Relaxed crystal structures

TlFeF6 (R-3), relaxed in PBE0:
{"group": "R-3", "cell": {"a": 5.492, "c": 14.141}, "sites": [["Fe", "3a", 0, 0, 0], ["Tl", "3b", 0, 0, 0.5], ["F", "18f", 0.2527, 0.3126, 0.0788]]}

FeAuF6 (I4/m), relaxed in r2SCAN+U:
{"group": "I4/m", "cell": {"a": 5.421, "c": 8.907}, "sites": [["Fe", "2a", 0, 0, 0], ["Au", "2b", 0, 0, 0.5], ["F", "4e", 0, 0, 0.2029], ["F", "8h", 0.3233, 0.1873, 0]]}

RbHgFeF6 (F-43m), relaxed in r2SCAN+U:
{"group": "F-43m", "cell": {"a": 8.465}, "sites": [["Rb", "4a", 0, 0, 0], ["Hg", "4c", 0.25, 0.25, 0.25], ["Fe", "4d", 0.75, 0.75, 0.75], ["F", "24g", 0.5209, 0.25, 0.25]]}
